Relaxed structures from a DFT study of Te on Si's site at the 90° Shockley partial in Si (Fd-3m)

They can include metastable forms and reference structures, such as a clean host or a free molecule. Learned potentials proposed many of the starting structures, and made any amorphous part.

The defect in the dipole's cell (Si575Te), relaxed in r2SCAN:
576
Lattice="18.8602 -18.9094 0.0129 21.0645 18.9094 -0.0214 0 0 15.3992" pbc="T T T"
Si 19.647 -16.151 0.034
Si 21.834 -15.353 0.029
Si 15.075 -12.988 0.026
Si 21.737 -12.998 0.019
Si 17.298 -12.2 0.027
Si 23.92 -12.174 0.014
Si 10.552 -9.876 0.026
Si 17.263 -9.836 0.018
Si 23.885 -9.837 0.006
Si 12.786 -9.056 0.005
Si 19.488 -9.052 0.013
Si 19.516 -6.692 0.01
Si 28.294 -5.992 0.006
Si 8.261 -5.887 0.016
Si 15.069 -5.897 0.008
Si 21.743 -5.903 0.003
Si 8.188 -3.513 0.006
Si 15.167 -3.531 0.004
Si 21.846 -3.543 0
Si 3.684 -2.759 0.03
Si 17.439 -2.755 0.001
Si 17.737 -0.405 0.009
Si 36.695 -0.413 0.033
Si 1.102 0.398 0.049
Si 20.26 2.75 0
Si 34.012 2.749 0.023
Si 7.346 2.788 0.007
Si 13.749 2.896 0.016
Si 29.328 3.424 0.03
Si 22.51 3.543 -0.002
Si 15.957 3.609 0.004
Si 36.236 3.559 0.021
Si 29.363 5.821 0.017
Si 16.017 5.945 0.005
Si 22.618 5.902 0
Si 31.614 6.628 0.014
Si 18.226 6.717 0
Si 24.864 6.675 0.002
Si 24.894 9.043 0.004
Si 18.246 9.065 0.004
Si 13.845 9.83 0.017
Si 27.13 9.824 0.015
Si 20.455 9.853 0
Si 13.812 12.165 0.042
Si 20.421 12.209 0.003
Si 27.105 12.2 0.007
Si 16.002 12.963 0.001
Si 22.632 12.995 0.002
Si 22.539 15.353 0.006
Si 18.099 16.138 0.015
Si 30.486 -2.938 0.082
Si 3.364 -0.399 0.093
Si 7.638 0.426 0.079
Si 13.351 0.614 0.263
Si 30.807 -0.688 0.373
Si 11.14 0.617 1.26
Si 11.721 -3.427 1.81
Si 10.583 2.868 1.762
Si 18.431 -12.985 1.95
Si 25.026 -12.963 1.925
Si 20.637 -12.198 1.943
Si 13.895 -9.865 1.937
Si 20.598 -9.842 1.936
Si 27.182 -9.825 1.902
Si 16.134 -9.063 1.945
Si 29.401 -9.104 1.921
Si 9.433 -9.046 1.948
Si 22.804 -9.045 1.933
Si 29.382 -6.788 1.921
Si 16.166 -6.687 1.943
Si 22.826 -6.695 1.928
Si 9.436 -6.641 1.936
Si 18.412 -5.907 1.936
Si 25.039 -5.916 1.916
Si 11.687 -5.826 1.874
Si 25.127 -3.563 1.915
Si 18.515 -3.543 1.936
Si 33.685 -2.969 1.943
Si 20.765 -2.751 1.922
Si 27.342 -2.797 1.927
Si 14.057 -2.701 1.908
Si 21.041 -0.399 1.906
Si 27.575 -0.435 1.85
Te 33.129 -0.44 1.885
Si 23.313 0.388 1.851
Si 37.745 0.421 1.95
Si 23.62 2.738 1.91
Si 4.082 2.758 1.945
Si 16.968 2.758 1.933
Si 25.914 3.484 1.903
Si 6.233 3.605 1.911
Si 19.194 3.55 1.927
Si 12.716 3.732 1.92
Si 32.733 5.778 1.939
Si 19.297 5.907 1.925
Si 25.99 5.862 1.915
Si 12.737 6.04 1.927
Si 14.951 6.745 1.93
Si 21.522 6.699 1.923
Si 8.344 6.763 1.862
Si 28.269 9.024 1.938
Si 14.952 9.073 1.938
Si 21.556 9.059 1.926
Si 23.781 9.845 1.926
Si 17.15 9.859 1.927
Si 17.114 12.205 1.929
Si 23.757 12.21 1.93
Si 19.31 12.993 1.93
Si 25.981 13.007 1.932
Si 19.218 15.344 1.935
Si 21.405 16.147 1.93
Si 21.107 18.507 1.942
Si 16.335 -16.133 1.963
Si 18.537 -15.341 1.961
Si 13.904 -12.259 1.954
Si 31.573 -6.012 2.002
Si 31.487 -3.686 2.046
Si 4.837 -3.536 1.958
Si 7.061 -2.708 1.963
Si 14.53 -0.373 2.008
Si 4.492 0.413 2.014
Si 16.746 0.403 1.956
Si 30.391 2.618 1.999
Si 32.744 3.351 1.965
Si 28.252 6.623 1.954
Si 6.803 -0.341 2.115
Si 29.775 0.312 2.23
Si 11.237 -0.342 3.466
Si 9.474 3.683 3.698
Si 26.088 -9.072 3.835
Si 26.085 -6.745 3.841
Si 12.792 -6.634 3.829
Si 28.299 -6.044 3.843
Si 28.313 -3.737 3.841
Si 21.841 -3.55 3.844
Si 24.065 -2.762 3.836
Si 10.66 -2.649 3.757
Si 24.281 -0.409 3.814
Si 26.496 0.362 3.752
Si 13.688 2.784 3.826
Si 20.271 2.751 3.848
Si 22.522 3.541 3.835
Si 22.629 5.905 3.842
Si 9.454 6.008 3.764
Si 18.208 6.696 3.848
Si 24.876 6.681 3.837
Si 11.647 6.775 3.849
Si 18.236 9.047 3.848
Si 24.911 9.058 3.845
Si 19.657 -16.144 3.889
Si 21.842 -15.343 3.882
Si 15.09 -12.994 3.873
Si 21.74 -12.992 3.869
Si 17.308 -12.201 3.875
Si 23.931 -12.196 3.86
Si 10.55 -9.877 3.867
Si 23.89 -9.853 3.854
Si 17.27 -9.841 3.866
Si 19.493 -9.056 3.861
Si 12.777 -9.034 3.853
Si 19.519 -6.698 3.856
Si 15.053 -5.871 3.866
Si 21.741 -5.904 3.852
Si 8.324 -5.806 3.869
Si 34.82 -3.574 3.898
Si 15.126 -3.493 3.869
Si 8.312 -3.391 3.861
Si 3.661 -2.766 3.876
Si 17.418 -2.742 3.862
Si 3.349 -0.405 3.885
Si 17.718 -0.392 3.916
Si 36.791 -0.392 3.915
Si 1.12 0.407 3.875
Si 13.433 0.426 3.9
Si 19.987 0.399 3.862
Si 26.987 2.687 3.861
Si 34.049 2.723 3.886
Si 7.301 2.891 3.863
Si 15.904 3.557 3.853
Si 36.251 3.557 3.866
Si 29.362 5.806 3.903
Si 15.994 5.91 3.853
Si 31.613 6.626 3.862
Si 11.64 9.094 3.853
Si 13.857 9.829 3.868
Si 20.446 9.841 3.852
Si 27.151 9.857 3.854
Si 13.838 12.155 3.893
Si 20.415 12.197 3.855
Si 27.147 12.249 3.851
Si 16.018 12.98 3.859
Si 22.623 12.986 3.853
Si 22.524 15.343 3.856
Si 18.131 16.155 3.865
Si 30.448 -2.877 4.011
Si 34.617 0.432 3.958
Si 29.332 3.401 3.953
Si 7.711 0.601 4.132
Si 29.921 -0.617 4.463
Si 9.914 0.607 5.13
Si 27.701 -0.614 5.486
Si 10.451 2.851 5.631
Si 11.71 -3.436 5.742
Si 27.293 -2.893 5.747
Si 8.361 6.748 5.713
Si 16.334 -16.146 5.817
Si 18.535 -15.347 5.819
Si 18.43 -12.99 5.804
Si 25.028 -12.945 5.799
Si 13.949 -12.202 5.794
Si 20.635 -12.203 5.797
Si 13.918 -9.828 5.778
Si 20.592 -9.848 5.789
Si 27.195 -9.828 5.755
Si 9.43 -9.051 5.792
Si 22.798 -9.057 5.779
Si 29.401 -9.063 5.787
Si 16.153 -9.045 5.787
Si 16.179 -6.679 5.781
Si 22.815 -6.712 5.777
Si 29.395 -6.741 5.789
Si 9.434 -6.65 5.79
Si 31.601 -5.997 5.831
Si 18.423 -5.904 5.78
Si 25.024 -5.942 5.767
Si 11.681 -5.833 5.767
Si 4.822 -3.553 5.792
Si 25.084 -3.606 5.764
Si 18.527 -3.546 5.776
Si 33.707 -2.778 5.803
Si 7.031 -2.71 5.779
Si 14.016 -2.695 5.818
Si 20.774 -2.75 5.771
Si 21.051 -0.399 5.781
Si 33.482 -0.412 5.768
Si 4.329 0.407 5.841
Si 16.587 0.41 5.841
Si 23.284 0.405 5.756
Si 37.843 0.423 5.818
Si 4.088 2.772 5.795
Si 16.955 2.752 5.779
Si 23.597 2.753 5.769
Si 19.189 3.544 5.77
Si 25.874 3.524 5.764
Si 32.875 3.522 5.804
Si 6.244 3.629 5.807
Si 12.663 3.585 5.753
Si 12.707 5.93 5.758
Si 19.295 5.904 5.772
Si 25.973 5.89 5.771
Si 32.791 5.89 5.789
Si 14.918 6.701 5.778
Si 21.523 6.691 5.769
Si 28.231 6.656 5.797
Si 14.937 9.042 5.789
Si 28.26 9.044 5.783
Si 21.555 9.051 5.774
Si 17.142 9.829 5.772
Si 23.782 9.833 5.772
Si 17.12 12.174 5.774
Si 23.752 12.198 5.775
Si 19.312 12.987 5.782
Si 25.973 12.992 5.775
Si 19.226 15.341 5.789
Si 21.418 16.146 5.789
Si 21.203 18.516 5.82
Si 31.583 -3.675 5.877
Si 6.536 -0.375 5.893
Si 14.266 -0.333 5.946
Si 30.651 2.679 5.864
Si 31.267 0.373 6.1
Si 9.818 -0.374 7.315
Si 26.754 0.33 7.493
Si 10.41 -2.683 7.601
Si 24.436 -0.409 7.616
Si 27.024 2.69 7.647
Si 9.47 3.675 7.59
Si 9.445 5.997 7.64
Si 19.666 -16.146 7.743
Si 21.849 -15.344 7.736
Si 15.079 -12.993 7.726
Si 21.749 -12.988 7.722
Si 17.3 -12.2 7.727
Si 23.932 -12.159 7.716
Si 10.549 -9.862 7.723
Si 17.265 -9.835 7.718
Si 23.902 -9.818 7.707
Si 12.785 -9.051 7.703
Si 19.489 -9.051 7.714
Si 26.108 -9.037 7.68
Si 12.814 -6.667 7.679
Si 19.517 -6.691 7.71
Si 26.125 -6.698 7.69
Si 8.26 -5.886 7.715
Si 15.068 -5.895 7.707
Si 21.743 -5.901 7.702
Si 28.337 -5.93 7.708
Si 28.38 -3.585 7.707
Si 34.812 -3.628 7.697
Si 8.187 -3.512 7.706
Si 15.165 -3.529 7.704
Si 21.845 -3.542 7.699
Si 3.688 -2.76 7.736
Si 17.437 -2.754 7.7
Si 24.078 -2.752 7.684
Si 17.735 -0.404 7.709
Si 36.747 -0.406 7.702
Si 19.971 0.402 7.687
Si 34.531 0.372 7.672
Si 34.028 2.709 7.731
Si 7.346 2.789 7.708
Si 20.258 2.752 7.699
Si 13.748 2.895 7.714
Si 29.336 3.432 7.718
Si 22.509 3.545 7.695
Si 15.956 3.609 7.702
Si 36.238 3.552 7.722
Si 29.364 5.829 7.709
Si 16.017 5.944 7.702
Si 22.617 5.904 7.699
Si 31.61 6.649 7.706
Si 11.649 6.74 7.678
Si 18.226 6.719 7.698
Si 24.863 6.676 7.699
Si 24.893 9.043 7.703
Si 11.644 9.062 7.682
Si 18.246 9.067 7.702
Si 13.849 9.826 7.716
Si 27.129 9.825 7.711
Si 20.457 9.85 7.701
Si 13.826 12.158 7.744
Si 20.425 12.205 7.707
Si 27.104 12.201 7.705
Si 16.019 12.948 7.694
Si 22.635 12.992 7.706
Si 22.543 15.349 7.712
Si 18.11 16.138 7.707
Si 30.595 -2.852 7.828
Si 3.395 -0.397 7.82
Si 1.152 0.407 7.794
Si 7.636 0.426 7.783
Si 13.351 0.613 7.962
Si 31.144 -0.603 8.294
Si 11.14 0.616 8.958
Si 33.32 -0.6 9.4
Si 11.72 -3.425 9.51
Si 27.582 -0.425 9.533
Si 23.312 0.391 9.547
Si 10.583 2.867 9.461
Si 18.428 -12.988 9.649
Si 25.03 -12.961 9.626
Si 13.899 -12.254 9.646
Si 20.635 -12.198 9.643
Si 13.893 -9.862 9.636
Si 20.598 -9.842 9.635
Si 27.187 -9.822 9.602
Si 16.133 -9.062 9.644
Si 29.404 -9.099 9.617
Si 9.43 -9.04 9.647
Si 22.805 -9.043 9.632
Si 29.395 -6.78 9.618
Si 16.165 -6.686 9.643
Si 22.83 -6.693 9.626
Si 9.435 -6.637 9.636
Si 18.41 -5.906 9.635
Si 25.044 -5.91 9.614
Si 11.687 -5.824 9.574
Si 25.13 -3.558 9.61
Si 18.512 -3.542 9.635
Si 33.738 -2.89 9.634
Si 27.345 -2.784 9.629
Si 14.056 -2.7 9.609
Si 20.761 -2.75 9.62
Si 21.04 -0.398 9.603
Si 23.619 2.74 9.607
Si 16.968 2.76 9.632
Si 32.734 3.387 9.635
Si 25.914 3.486 9.599
Si 6.239 3.607 9.615
Si 19.193 3.553 9.627
Si 12.717 3.73 9.619
Si 32.722 5.802 9.626
Si 19.296 5.909 9.626
Si 25.988 5.864 9.613
Si 12.738 6.037 9.626
Si 28.249 6.63 9.648
Si 14.952 6.74 9.628
Si 21.522 6.699 9.625
Si 8.347 6.766 9.561
Si 28.267 9.028 9.635
Si 14.955 9.066 9.637
Si 21.555 9.059 9.629
Si 23.782 9.844 9.628
Si 17.151 9.854 9.629
Si 17.114 12.197 9.633
Si 23.758 12.208 9.633
Si 19.308 12.992 9.631
Si 25.982 13.004 9.634
Si 19.21 15.342 9.633
Si 21.399 16.143 9.633
Si 16.333 -16.146 9.66
Si 18.534 -15.345 9.661
Si 31.588 -6.016 9.702
Si 4.838 -3.539 9.662
Si 7.062 -2.71 9.667
Si 14.53 -0.372 9.708
Si 4.508 0.414 9.735
Si 16.746 0.405 9.656
Si 37.719 0.402 9.657
Si 30.379 2.649 9.704
Si 4.09 2.759 9.65
Si 21.093 18.502 9.655
Si 31.568 -3.694 9.759
Si 6.813 -0.342 9.826
Si 29.78 0.344 9.912
Si 11.238 -0.342 11.165
Si 34.243 0.336 11.416
Si 26.508 0.362 11.45
Si 9.477 3.681 11.399
Si 26.086 -9.074 11.533
Si 26.083 -6.747 11.539
Si 12.792 -6.632 11.529
Si 28.297 -6.047 11.536
Si 21.738 -5.907 11.548
Si 28.315 -3.74 11.533
Si 21.837 -3.551 11.539
Si 24.06 -2.76 11.528
Si 10.661 -2.649 11.458
Si 24.287 -0.406 11.506
Si 36.559 -0.415 11.521
Si 33.985 2.704 11.535
Si 13.689 2.784 11.526
Si 20.271 2.752 11.547
Si 22.523 3.541 11.535
Si 36.211 3.531 11.549
Si 22.629 5.904 11.543
Si 9.454 6.004 11.462
Si 24.877 6.68 11.538
Si 11.646 6.77 11.547
Si 11.637 9.088 11.549
Si 24.911 9.056 11.546
Si 19.653 -16.148 11.586
Si 21.839 -15.345 11.582
Si 15.065 -13.012 11.567
Si 21.737 -12.995 11.569
Si 17.29 -12.215 11.569
Si 23.928 -12.198 11.559
Si 10.548 -9.871 11.567
Si 17.261 -9.85 11.563
Si 23.888 -9.855 11.553
Si 19.486 -9.062 11.559
Si 12.776 -9.032 11.552
Si 19.516 -6.702 11.554
Si 15.053 -5.87 11.566
Si 8.325 -5.808 11.572
Si 34.799 -3.601 11.591
Si 15.126 -3.492 11.57
Si 8.315 -3.393 11.563
Si 3.657 -2.769 11.578
Si 17.418 -2.741 11.563
Si 3.337 -0.408 11.592
Si 17.72 -0.391 11.616
Si 1.099 0.401 11.582
Si 13.434 0.426 11.6
Si 19.99 0.399 11.563
Si 26.979 2.693 11.56
Si 7.306 2.889 11.564
Si 29.312 3.429 11.648
Si 15.904 3.557 11.553
Si 29.353 5.825 11.602
Si 15.994 5.91 11.555
Si 31.606 6.635 11.556
Si 18.208 6.696 11.551
Si 18.234 9.049 11.553
Si 13.855 9.812 11.567
Si 20.444 9.842 11.554
Si 27.152 9.855 11.556
Si 13.835 12.132 11.592
Si 20.41 12.198 11.557
Si 27.149 12.247 11.553
Si 16.008 12.965 11.566
Si 22.62 12.985 11.555
Si 22.518 15.342 11.557
Si 18.096 16.148 11.555
Si 30.448 -2.875 11.676
Si 7.722 0.601 11.836
Si 29.87 -0.618 12.086
Si 9.921 0.608 12.834
Si 27.698 -0.626 13.191
Si 10.455 2.853 13.332
Si 11.711 -3.436 13.443
Si 27.274 -2.907 13.433
Si 33.337 -0.429 13.433
Si 8.358 6.742 13.411
Si 16.3 -16.151 13.503
Si 18.512 -15.358 13.507
Si 18.414 -12.999 13.499
Si 25.025 -12.95 13.497
Si 13.94 -12.209 13.491
Si 20.623 -12.211 13.494
Si 20.584 -9.856 13.487
Si 13.914 -9.832 13.476
Si 27.189 -9.837 13.453
Si 9.432 -9.055 13.497
Si 22.791 -9.065 13.477
Si 29.395 -9.075 13.482
Si 16.15 -9.05 13.486
Si 29.381 -6.756 13.484
Si 9.436 -6.653 13.493
Si 16.179 -6.682 13.48
Si 22.807 -6.718 13.474
Si 31.586 -6.015 13.517
Si 18.422 -5.906 13.479
Si 25.016 -5.949 13.463
Si 11.682 -5.834 13.468
Si 4.822 -3.555 13.49
Si 25.069 -3.611 13.456
Si 18.528 -3.547 13.475
Si 20.777 -2.751 13.47
Si 33.662 -2.783 13.489
Si 7.031 -2.712 13.478
Si 14.017 -2.695 13.519
Si 21.058 -0.401 13.479
Si 4.331 0.405 13.535
Si 16.588 0.41 13.541
Si 23.295 0.403 13.454
Si 37.669 0.394 13.456
Si 4.086 2.769 13.493
Si 16.956 2.752 13.481
Si 23.597 2.752 13.469
Si 19.19 3.543 13.471
Si 25.871 3.524 13.467
Si 32.846 3.511 13.482
Si 6.242 3.626 13.505
Si 12.666 3.587 13.454
Si 12.707 5.931 13.459
Si 19.296 5.903 13.473
Si 25.973 5.889 13.473
Si 32.78 5.883 13.479
Si 14.918 6.7 13.48
Si 21.524 6.69 13.47
Si 28.23 6.659 13.504
Si 14.935 9.04 13.493
Si 28.26 9.044 13.488
Si 21.555 9.05 13.474
Si 17.139 9.831 13.48
Si 23.782 9.832 13.473
Si 17.11 12.177 13.481
Si 23.752 12.197 13.474
Si 19.3 12.993 13.481
Si 25.974 12.99 13.476
Si 19.207 15.351 13.481
Si 21.399 16.147 13.485
Si 21.09 18.509 13.481
Si 31.546 -3.697 13.553
Si 6.538 -0.377 13.59
Si 14.266 -0.333 13.646
Si 30.612 2.695 13.554
Si 31.131 0.376 13.734
Si 9.821 -0.375 15.016
Si 26.76 0.325 15.201
Si 10.411 -2.684 15.301
Si 24.441 -0.41 15.32
Si 34.494 0.422 15.27
Si 9.47 3.675 15.289
Si 9.444 5.998 15.34
Si 26.088 -9.066 15.378
Si 12.814 -6.67 15.379
Si 26.091 -6.736 15.389
Si 28.299 -3.669 15.39
Si 34.791 -3.597 15.381
Si 24.08 -2.753 15.385
Si 19.975 0.4 15.386
Si 27.017 2.684 15.351
Si 11.648 6.741 15.378
Si 11.641 9.063 15.382
